Relaxed crystal structures

V2O5 (Pmmn), relaxed in r2SCAN+D3:
{"group": "Pmmn", "origin": 2, "cell": {"a": 3.535, "b": 11.539, "c": 4.27}, "sites": [["V", "4e", 0.25, 0.1018, 0.1123], ["O", "2a", 0.25, 0.25, 0.0055], ["O", "4e", 0.25, 0.1037, 0.4809], ["O", "4e", 0.25, 0.5687, 0.9958]]}

YVO4 (I41/amd), relaxed in r2SCAN+D3:
{"group": "I4_1/amd", "origin": 2, "cell": {"a": 7.107, "c": 6.273}, "sites": [["Y", "4a", 0, 0.75, 0.125], ["V", "4b", 0, 0.25, 0.375], ["O", "16h", 0, 0.4344, 0.2013]]}

LaVO4 (I41/amd), relaxed in r2SCAN+D3:
{"group": "I4_1/amd", "origin": 2, "cell": {"a": 7.441, "c": 6.534}, "sites": [["La", "4a", 0, 0.75, 0.125], ["V", "4b", 0, 0.25, 0.375], ["O", "16h", 0, 0.4274, 0.2088]]}

Li3VO4 (Pmn21), relaxed in r2SCAN+D3:
{"group": "Pmn2_1", "cell": {"a": 6.248, "b": 5.378, "c": 4.881}, "sites": [["Li", "4b", 0.2474, 0.3327, 0.987], ["Li", "2a", 0.5, 0.831, 0.9865], ["V", "2a", 0, 0.8307, -0.0041], ["O", "4b", 0.2259, 0.6797, 0.8859], ["O", "2a", 0, 0.1333, 0.8874], ["O", "2a", 0.5, 0.172, 0.8456]]}

Li3VO4 (I-42m), relaxed in r2SCAN+D3:
{"group": "I-42m", "cell": {"a": 4.385, "c": 8.551}, "sites": [["V", "2a", 0, 0, 0], ["Li", "2b", 0, 0, 0.5], ["Li", "4d", 0, 0.5, 0.25], ["O", "8i", 0.2255, 0.2255, 0.1155]]}

K3VO4 (I-42m), relaxed in r2SCAN+D3:
{"group": "I-42m", "cell": {"a": 6.479, "c": 6.909}, "sites": [["V", "2a", 0, 0, 0], ["K", "2b", 0, 0, 0.5], ["K", "4d", 0, 0.5, 0.25], ["O", "8i", 0.1535, 0.1535, 0.1424]]}

Na3VO4 (I-42m), relaxed in r2SCAN+D3:
{"group": "I-42m", "cell": {"a": 4.959, "c": 9.409}, "sites": [["V", "2a", 0, 0, 0], ["Na", "2b", 0, 0, 0.5], ["Na", "4d", 0, 0.5, 0.25], ["O", "8i", 0.2005, 0.2005, 0.1045]]}

NaLi2VO4 (I-42m), relaxed in r2SCAN+D3:
{"group": "I-42m", "cell": {"a": 4.99, "c": 7.022}, "sites": [["V", "2a", 0, 0, 0], ["Na", "2b", 0, 0, 0.5], ["Li", "4d", 0, 0.5, 0.25], ["O", "8i", 0.2004, 0.2004, 0.1374]]}

Na2LiVO4 (I-42m), relaxed in r2SCAN+D3:
{"group": "I-42m", "cell": {"a": 4.525, "c": 10.084}, "sites": [["V", "2a", 0, 0, 0], ["Li", "2b", 0, 0, 0.5], ["Na", "4d", 0, 0.5, 0.25], ["O", "8i", 0.2206, 0.2206, 0.0968]]}

Sr3V2O8 (R-3m), relaxed in r2SCAN+D3:
{"group": "R-3m", "cell": {"a": 5.577, "c": 20.082}, "sites": [["Sr", "3a", 0, 0, 0], ["Sr", "6c", 0, 0, 0.202], ["V", "6c", 0, 0, 0.406], ["O", "6c", 0, 0, 0.3218], ["O", "18h", 0.1664, 0.8336, 0.5651]]}

LiMgVO4 (I-4), relaxed in r2SCAN+D3:
{"group": "I-4", "cell": {"a": 4.393, "c": 9.225}, "sites": [["V", "2a", 0, 0, 0], ["Li", "2b", 0, 0, 0.5], ["Mg", "2c", 0, 0.5, 0.25], ["O", "8g", 0.2038, 0.2448, 0.1067]]}
